Relaxed structures from a DFT study of these cases:
- pinacolborane adsorbed on bare Mo(110)
- the reaction HBpin → B(pin)* + H* (HBpin = pinacolborane) on bare Mo(110)
- the reaction HBpin → C6H12BO2* + H* (by C-H scission; HBpin = pinacolborane) on bare Mo(110)

They can include metastable forms and reference structures, such as a clean host or a free molecule. Learned potentials proposed many of the starting structures, and made any amorphous part.

A slab (BC6H13Mo64O2), relaxed in r2SCAN+rVV10 with the first 32 atoms held:
86
Lattice="10.8912 0 0 -3.6304 10.2683 0 0 0 27.5" pbc="T T F"
Mo 0.908 1.284 6
Mo 3.63 1.284 6
Mo 6.353 1.284 6
Mo 9.076 1.284 6
Mo 0 3.851 6
Mo 2.723 3.851 6
Mo 5.446 3.851 6
Mo 8.168 3.851 6
Mo -0.908 6.418 6
Mo 1.815 6.418 6
Mo 4.538 6.418 6
Mo 7.261 6.418 6
Mo -1.815 8.985 6
Mo 0.908 8.985 6
Mo 3.63 8.985 6
Mo 6.353 8.985 6
Mo 0 0 8.223
Mo 2.723 0 8.223
Mo 5.446 0 8.223
Mo 8.168 0 8.223
Mo -0.908 2.567 8.223
Mo 1.815 2.567 8.223
Mo 4.538 2.567 8.223
Mo 7.261 2.567 8.223
Mo -1.815 5.134 8.223
Mo 0.908 5.134 8.223
Mo 3.63 5.134 8.223
Mo 6.353 5.134 8.223
Mo -2.723 7.701 8.223
Mo 0 7.701 8.223
Mo 2.723 7.701 8.223
Mo 5.446 7.701 8.223
Mo 2.732 3.856 10.445
Mo -0.911 6.422 10.441
Mo 7.262 6.414 10.449
Mo 6.337 8.959 10.416
Mo 0.916 1.294 10.453
Mo 3.629 1.286 10.459
Mo 6.355 1.284 10.453
Mo 9.085 1.277 10.471
Mo 0 3.847 10.471
Mo 5.446 3.846 10.455
Mo 8.176 3.841 10.451
Mo 1.813 6.425 10.46
Mo 4.537 6.412 10.46
Mo -1.815 8.99 10.453
Mo 0.905 8.991 10.454
Mo 3.624 8.988 10.463
Mo 2.715 0.001 12.633
Mo 5.434 0.01 12.59
Mo 8.155 0.011 12.59
Mo 1.834 2.548 12.627
Mo 4.521 2.565 12.591
Mo 7.286 2.564 12.591
Mo -1.815 5.15 12.587
Mo 3.637 5.135 12.581
Mo 6.361 5.128 12.587
Mo 0.916 5.179 12.559
Mo -2.707 7.681 12.59
Mo -0.019 7.724 12.583
Mo 2.736 7.711 12.59
Mo 5.437 7.691 12.571
Mo 7.262 10.209 12.606
Mo -0.927 2.649 12.653
H 10.635 0.174 14.389
B 0.907 0.907 14.473
O 0.529 2.348 14.469
H 3.25 2.71 15.246
H 1.817 4.504 15.355
H 0.083 4.872 15.493
O 1.521 0.651 15.694
H 9.34 3.097 15.818
C 0.567 2.818 15.893
C 0.905 4.287 15.918
C 3.077 2.391 16.28
H 9.817 1.492 16.396
C -0.826 2.554 16.429
H 3.781 1.588 16.501
C 1.662 1.865 16.472
H 3.284 3.236 16.939
H 1.053 4.619 16.948
H -0.914 2.904 17.458
C 1.433 1.508 17.93
H 0.488 0.985 18.067
H 2.238 0.855 18.267
H 1.437 2.406 18.551

A slab (BC6H13Mo64O2), relaxed in r2SCAN+rVV10 with the first 32 atoms held:
86
Lattice="10.8912 0 0 -3.6304 10.2683 0 0 0 27.5" pbc="T T F"
Mo 0.908 1.284 6
Mo 3.63 1.284 6
Mo 6.353 1.284 6
Mo 9.076 1.284 6
Mo 0 3.851 6
Mo 2.723 3.851 6
Mo 5.446 3.851 6
Mo 8.168 3.851 6
Mo -0.908 6.418 6
Mo 1.815 6.418 6
Mo 4.538 6.418 6
Mo 7.261 6.418 6
Mo -1.815 8.985 6
Mo 0.908 8.985 6
Mo 3.63 8.985 6
Mo 6.353 8.985 6
Mo 0 0 8.223
Mo 2.723 0 8.223
Mo 5.446 0 8.223
Mo 8.168 0 8.223
Mo -0.908 2.567 8.223
Mo 1.815 2.567 8.223
Mo 4.538 2.567 8.223
Mo 7.261 2.567 8.223
Mo -1.815 5.134 8.223
Mo 0.908 5.134 8.223
Mo 3.63 5.134 8.223
Mo 6.353 5.134 8.223
Mo -2.723 7.701 8.223
Mo 0 7.701 8.223
Mo 2.723 7.701 8.223
Mo 5.446 7.701 8.223
Mo 9.074 1.284 10.449
Mo -0.002 3.853 10.444
Mo 1.817 6.418 10.446
Mo 4.537 6.417 10.449
Mo -1.833 8.978 10.429
Mo 3.63 8.986 10.443
Mo 0.913 1.28 10.457
Mo 3.647 1.284 10.465
Mo 6.345 1.289 10.47
Mo 2.729 3.845 10.458
Mo 8.168 3.849 10.457
Mo 5.443 3.855 10.451
Mo -0.906 6.42 10.463
Mo 7.258 6.418 10.463
Mo 0.9 8.989 10.464
Mo 6.352 8.987 10.451
Mo 2.703 0.035 12.635
Mo 10.874 0.008 12.595
Mo -0.902 2.575 12.589
Mo 1.759 2.611 12.575
Mo 7.268 2.571 12.587
Mo -1.811 5.141 12.585
Mo 0.907 5.138 12.598
Mo 3.627 5.143 12.581
Mo 6.348 5.157 12.572
Mo -2.721 7.71 12.582
Mo -0.005 7.683 12.573
Mo 2.737 7.676 12.577
Mo 5.446 7.706 12.593
Mo 1.896 10.203 12.641
Mo 4.573 10.258 12.584
Mo 4.508 2.582 12.672
B 4.042 0.775 14.356
H 2.824 0.297 14.521
H 7.083 2.332 14.81
O 4.275 2.098 14.894
O 1.452 10.204 14.884
H 6.205 3.841 15.259
H 7.628 0.454 15.505
C 6.497 2.845 15.595
C 5.271 2.048 15.985
C 5.552 0.504 16.147
C 7.004 0.125 16.339
H 7.179 2.949 16.44
H 3.455 9.307 16.404
H 3.626 0.046 17.042
H 4.449 3.765 16.96
C 4.611 2.709 17.183
H 1.205 9.035 17.161
C 1.054 10.113 17.211
H 7.397 0.558 17.261
H 3.648 2.257 17.409
H 5.253 2.639 18.063
H 4.952 0.19 18.21

A slab (BC6H13Mo64O2), relaxed in r2SCAN+rVV10 with the first 32 atoms held:
86
Lattice="10.8912 0 0 -3.6304 10.2683 0 0 0 27.5" pbc="T T F"
Mo 0.908 1.284 6
Mo 3.63 1.284 6
Mo 6.353 1.284 6
Mo 9.076 1.284 6
Mo 0 3.851 6
Mo 2.723 3.851 6
Mo 5.446 3.851 6
Mo 8.168 3.851 6
Mo -0.908 6.418 6
Mo 1.815 6.418 6
Mo 4.538 6.418 6
Mo 7.261 6.418 6
Mo -1.815 8.985 6
Mo 0.908 8.985 6
Mo 3.63 8.985 6
Mo 6.353 8.985 6
Mo 0 0 8.223
Mo 2.723 0 8.223
Mo 5.446 0 8.223
Mo 8.168 0 8.223
Mo -0.908 2.567 8.223
Mo 1.815 2.567 8.223
Mo 4.538 2.567 8.223
Mo 7.261 2.567 8.223
Mo -1.815 5.134 8.223
Mo 0.908 5.134 8.223
Mo 3.63 5.134 8.223
Mo 6.353 5.134 8.223
Mo -2.723 7.701 8.223
Mo 0 7.701 8.223
Mo 2.723 7.701 8.223
Mo 5.446 7.701 8.223
Mo 0.891 1.271 10.426
Mo 6.348 1.288 10.449
Mo 8.172 3.847 10.445
Mo -0.908 6.417 10.447
Mo 4.539 6.427 10.446
Mo 0.908 8.987 10.446
Mo 3.625 1.291 10.466
Mo 9.075 1.285 10.451
Mo 0.009 3.845 10.459
Mo 2.739 3.853 10.459
Mo 5.433 3.854 10.471
Mo 1.82 6.414 10.459
Mo 7.258 6.414 10.459
Mo -1.812 8.985 10.463
Mo 3.63 8.985 10.453
Mo 6.351 8.983 10.462
Mo 8.175 -0.001 12.592
Mo 10.887 0.004 12.58
Mo 1.8 2.577 12.62
Mo 7.298 2.555 12.576
Mo 9.969 2.572 12.595
Mo -1.805 5.139 12.58
Mo 6.345 5.139 12.573
Mo 0.855 5.18 12.581
Mo -0.001 7.711 12.597
Mo 2.718 7.722 12.574
Mo 5.447 7.713 12.587
Mo 8.166 7.704 12.592
Mo -0.904 10.245 12.581
Mo 1.817 10.259 12.583
Mo 4.611 2.527 12.662
Mo 3.606 5.162 12.66
B 3.069 3.384 14.344
H 1.92 2.742 14.497
O 3.06 4.75 14.816
H 6.083 4.836 14.867
O 4.185 2.741 14.983
H 6.733 3.242 15.348
H 4.933 6.45 15.621
C 6.117 4.084 15.67
C 4.732 3.6 16.046
C 3.677 4.762 16.15
C 4.247 6.137 16.41
H 6.606 4.565 16.52
H 3.434 6.864 16.454
H 2.086 3.487 16.903
H 1.769 5.222 16.994
H 5.583 1.954 17.116
C 2.538 4.458 17.112
C 4.83 2.724 17.284
H 4.776 6.155 17.366
H 3.883 2.234 17.499
H 2.884 4.467 18.146
H 5.13 3.317 18.15

A slab (BC6H13Mo64O2), relaxed in r2SCAN+rVV10 with the first 32 atoms held:
86
Lattice="10.8912 0 0 -3.6304 10.2683 0 0 0 27.5" pbc="T T F"
Mo 0.908 1.284 6
Mo 3.63 1.284 6
Mo 6.353 1.284 6
Mo 9.076 1.284 6
Mo 0 3.851 6
Mo 2.723 3.851 6
Mo 5.446 3.851 6
Mo 8.168 3.851 6
Mo -0.908 6.418 6
Mo 1.815 6.418 6
Mo 4.538 6.418 6
Mo 7.261 6.418 6
Mo -1.815 8.985 6
Mo 0.908 8.985 6
Mo 3.63 8.985 6
Mo 6.353 8.985 6
Mo 0 0 8.223
Mo 2.723 0 8.223
Mo 5.446 0 8.223
Mo 8.168 0 8.223
Mo -0.908 2.567 8.223
Mo 1.815 2.567 8.223
Mo 4.538 2.567 8.223
Mo 7.261 2.567 8.223
Mo -1.815 5.134 8.223
Mo 0.908 5.134 8.223
Mo 3.63 5.134 8.223
Mo 6.353 5.134 8.223
Mo -2.723 7.701 8.223
Mo 0 7.701 8.223
Mo 2.723 7.701 8.223
Mo 5.446 7.701 8.223
Mo 3.625 1.264 10.426
Mo 9.076 1.283 10.448
Mo 0.003 3.851 10.447
Mo 7.268 6.42 10.447
Mo 3.626 8.987 10.445
Mo 0.907 1.285 10.462
Mo 6.346 1.29 10.458
Mo 2.731 3.847 10.466
Mo 5.442 3.866 10.457
Mo 8.163 3.853 10.459
Mo -0.907 6.417 10.453
Mo 1.82 6.415 10.45
Mo 4.544 6.407 10.47
Mo -1.816 8.982 10.463
Mo 0.909 8.985 10.451
Mo 6.351 8.98 10.459
Mo 0.001 0 12.592
Mo 8.169 0.012 12.58
Mo 7.32 2.532 12.58
Mo -0.898 2.568 12.598
Mo 1.792 2.56 12.581
Mo 4.551 2.556 12.622
Mo -1.793 5.136 12.574
Mo 0.898 5.132 12.583
Mo -2.711 7.704 12.588
Mo -0.004 7.705 12.594
Mo 2.696 7.732 12.575
Mo 5.453 7.694 12.575
Mo -0.903 10.264 12.58
Mo 1.822 10.254 12.595
Mo 6.386 5.121 12.661
Mo 3.572 5.186 12.658
B 4.891 4.024 14.345
H 4.671 2.727 14.5
O 6.181 4.473 14.819
H 5.262 7.349 14.857
O 3.91 4.862 14.981
H 3.536 7.433 15.322
H 7.157 6.811 15.62
C 4.534 7.136 15.654
C 4.537 5.671 16.039
C 5.984 5.064 16.15
C 7.09 6.061 16.41
H 8.046 5.537 16.454
H 4.817 7.763 16.502
H 5.307 3.144 16.912
H 7.049 3.421 17.003
C 6.073 3.893 17.117
H 2.7 5.936 17.104
C 3.676 5.481 17.277
H 6.929 6.566 17.365
H 3.526 4.426 17.498
H 5.966 4.228 18.149
H 4.133 5.966 18.141

A slab (BC6H13Mo64O2), relaxed in r2SCAN+rVV10 with the first 32 atoms held:
86
Lattice="10.8912 0 0 -3.6304 10.2683 0 0 0 27.5" pbc="T T F"
Mo 0.908 1.284 6
Mo 3.63 1.284 6
Mo 6.353 1.284 6
Mo 9.076 1.284 6
Mo 0 3.851 6
Mo 2.723 3.851 6
Mo 5.446 3.851 6
Mo 8.168 3.851 6
Mo -0.908 6.418 6
Mo 1.815 6.418 6
Mo 4.538 6.418 6
Mo 7.261 6.418 6
Mo -1.815 8.985 6
Mo 0.908 8.985 6
Mo 3.63 8.985 6
Mo 6.353 8.985 6
Mo 0 0 8.223
Mo 2.723 0 8.223
Mo 5.446 0 8.223
Mo 8.168 0 8.223
Mo -0.908 2.567 8.223
Mo 1.815 2.567 8.223
Mo 4.538 2.567 8.223
Mo 7.261 2.567 8.223
Mo -1.815 5.134 8.223
Mo 0.908 5.134 8.223
Mo 3.63 5.134 8.223
Mo 6.353 5.134 8.223
Mo -2.723 7.701 8.223
Mo 0 7.701 8.223
Mo 2.723 7.701 8.223
Mo 5.446 7.701 8.223
Mo 6.35 1.284 10.45
Mo 8.171 3.849 10.446
Mo -0.905 6.419 10.445
Mo 1.821 6.401 10.447
Mo 0.905 8.986 10.442
Mo 3.648 8.989 10.447
Mo 0.906 1.282 10.465
Mo 3.634 1.286 10.453
Mo 9.079 1.281 10.459
Mo 0.003 3.849 10.457
Mo 2.728 3.84 10.451
Mo 5.436 3.859 10.461
Mo 4.53 6.424 10.476
Mo 7.252 6.426 10.457
Mo -1.818 8.982 10.455
Mo 6.359 8.983 10.454
Mo 0 0 12.595
Mo 5.431 0.025 12.592
Mo 8.177 0.018 12.571
Mo 1.808 2.549 12.585
Mo 4.543 2.544 12.592
Mo -0.902 2.562 12.6
Mo 7.27 2.555 12.581
Mo -1.791 5.127 12.572
Mo 0.888 5.13 12.568
Mo 6.395 5.119 12.579
Mo -2.701 7.71 12.573
Mo -0.017 7.708 12.59
Mo 2.676 7.758 12.596
Mo -0.902 10.267 12.592
Mo 3.629 5.079 12.666
Mo 5.468 7.697 12.681
B 3.764 6.903 14.373
H 2.734 7.755 14.462
H 6.281 4.876 14.754
O 3.455 5.597 14.88
O 4.949 7.365 15.023
H 7.335 6.286 15.181
C 6.563 5.605 15.542
H 4.934 3.544 15.675
C 5.363 6.382 16.038
C 4.09 5.476 16.194
H 6.991 4.986 16.334
C 4.362 4.015 16.476
H 3.415 3.483 16.568
H 2.855 7.087 16.965
H 2.152 5.472 17.093
H 6.638 7.758 17.066
C 3.077 6.041 17.18
C 5.744 7.169 17.277
H 4.911 3.903 17.414
H 4.949 7.849 17.574
H 5.966 6.495 18.107
H 3.442 5.963 18.205

A slab (BC6H13Mo64O2), relaxed in r2SCAN+rVV10 with the first 32 atoms held:
86
Lattice="10.8912 0 0 -3.6304 10.2683 0 0 0 27.5" pbc="T T F"
Mo 0.908 1.284 6
Mo 3.63 1.284 6
Mo 6.353 1.284 6
Mo 9.076 1.284 6
Mo 0 3.851 6
Mo 2.723 3.851 6
Mo 5.446 3.851 6
Mo 8.168 3.851 6
Mo -0.908 6.418 6
Mo 1.815 6.418 6
Mo 4.538 6.418 6
Mo 7.261 6.418 6
Mo -1.815 8.985 6
Mo 0.908 8.985 6
Mo 3.63 8.985 6
Mo 6.353 8.985 6
Mo 0 0 8.223
Mo 2.723 0 8.223
Mo 5.446 0 8.223
Mo 8.168 0 8.223
Mo -0.908 2.567 8.223
Mo 1.815 2.567 8.223
Mo 4.538 2.567 8.223
Mo 7.261 2.567 8.223
Mo -1.815 5.134 8.223
Mo 0.908 5.134 8.223
Mo 3.63 5.134 8.223
Mo 6.353 5.134 8.223
Mo -2.723 7.701 8.223
Mo 0 7.701 8.223
Mo 2.723 7.701 8.223
Mo 5.446 7.701 8.223
Mo -0.909 6.422 10.436
Mo 7.26 6.42 10.447
Mo -1.806 8.987 10.44
Mo 0.912 8.982 10.449
Mo 6.375 9.003 10.416
Mo 0.913 1.29 10.459
Mo 3.631 1.284 10.453
Mo 6.353 1.281 10.453
Mo 9.07 1.282 10.462
Mo -0.001 3.848 10.459
Mo 2.727 3.841 10.453
Mo 5.439 3.85 10.456
Mo 8.167 3.848 10.452
Mo 1.817 6.417 10.462
Mo 4.531 6.415 10.467
Mo 3.639 8.983 10.466
Mo 10.875 -0.001 12.57
Mo 9.982 2.545 12.598
Mo 1.822 2.552 12.591
Mo 4.533 2.589 12.592
Mo 7.257 2.571 12.595
Mo -1.804 5.112 12.578
Mo 0.876 5.114 12.557
Mo 3.662 5.126 12.639
Mo 6.378 5.115 12.617
Mo -2.699 7.684 12.599
Mo -0.025 7.698 12.583
Mo 2.647 7.702 12.63
Mo 5.457 7.72 12.629
Mo -0.911 10.253 12.581
Mo 1.813 10.262 12.586
Mo 4.526 10.266 12.612
H 6.747 6.821 13.703
O 3.283 6.414 14.512
B 4.36 7.392 14.544
H 1.169 4.921 15.412
H 3.438 4.052 15.588
H 0.825 6.656 15.577
H 1.963 8.671 15.602
O 4.511 7.82 15.833
C 2.89 6.092 15.931
C 1.408 5.828 15.981
H 4.762 5.04 16.227
C 3.688 4.855 16.288
C 3.379 7.386 16.645
C 2.351 8.508 16.613
H 2.833 9.431 16.937
H 1.096 5.653 17.014
H 3.44 4.519 17.296
H 1.511 8.299 17.277
H 4.721 6.47 18.075
C 3.874 7.153 18.058
H 4.191 8.104 18.486
H 3.076 6.746 18.682

A slab (BC6H13Mo64O2), relaxed in r2SCAN+rVV10 with the first 32 atoms held:
86
Lattice="10.8912 0 0 -3.6304 10.2683 0 0 0 27.5" pbc="T T F"
Mo 0.908 1.284 6
Mo 3.63 1.284 6
Mo 6.353 1.284 6
Mo 9.076 1.284 6
Mo 0 3.851 6
Mo 2.723 3.851 6
Mo 5.446 3.851 6
Mo 8.168 3.851 6
Mo -0.908 6.418 6
Mo 1.815 6.418 6
Mo 4.538 6.418 6
Mo 7.261 6.418 6
Mo -1.815 8.985 6
Mo 0.908 8.985 6
Mo 3.63 8.985 6
Mo 6.353 8.985 6
Mo 0 0 8.223
Mo 2.723 0 8.223
Mo 5.446 0 8.223
Mo 8.168 0 8.223
Mo -0.908 2.567 8.223
Mo 1.815 2.567 8.223
Mo 4.538 2.567 8.223
Mo 7.261 2.567 8.223
Mo -1.815 5.134 8.223
Mo 0.908 5.134 8.223
Mo 3.63 5.134 8.223
Mo 6.353 5.134 8.223
Mo -2.723 7.701 8.223
Mo 0 7.701 8.223
Mo 2.723 7.701 8.223
Mo 5.446 7.701 8.223
Mo 9.074 1.281 10.443
Mo -0.005 3.851 10.437
Mo 2.714 3.853 10.439
Mo 1.81 6.426 10.442
Mo -1.83 8.974 10.439
Mo 3.629 8.991 10.447
Mo 6.354 8.989 10.449
Mo 0.92 1.274 10.462
Mo 3.641 1.277 10.457
Mo 6.352 1.279 10.458
Mo 5.46 3.855 10.454
Mo 8.166 3.854 10.455
Mo -0.904 6.419 10.462
Mo 4.55 6.414 10.46
Mo 7.259 6.422 10.467
Mo 0.894 8.99 10.458
Mo 10.88 0.001 12.588
Mo 1.767 2.625 12.562
Mo 4.48 2.59 12.581
Mo 7.261 2.573 12.643
Mo 9.972 2.581 12.574
Mo -1.797 5.141 12.569
Mo 0.915 5.147 12.602
Mo 3.582 5.184 12.583
Mo -2.721 7.7 12.591
Mo -0.004 7.707 12.584
Mo 2.701 7.715 12.573
Mo 5.44 7.687 12.609
Mo 4.573 10.26 12.587
Mo 2.729 0.038 12.661
Mo 6.341 5.074 12.685
Mo 1.905 10.236 12.658
H 5.046 6.04 13.725
B 4.093 0.94 14.35
H 2.93 0.385 14.565
C 6.537 3.263 14.647
O 4.227 2.33 14.753
H 6.355 4.364 14.786
O 5.236 0.247 14.878
H 7.84 0.959 15.068
H 7.515 3.146 15.137
C 5.483 2.553 15.517
C 5.851 1.077 15.928
C 7.323 0.757 16.013
H 4.775 4.411 16.294
H 3.826 9.971 16.261
C 5.094 3.443 16.686
H 7.802 1.36 16.788
H 4.069 0.808 17.142
C 5.144 0.631 17.203
H 4.277 3.026 17.272
H 5.955 3.608 17.336
H 1.677 9.83 17.331
H 5.537 1.153 18.076
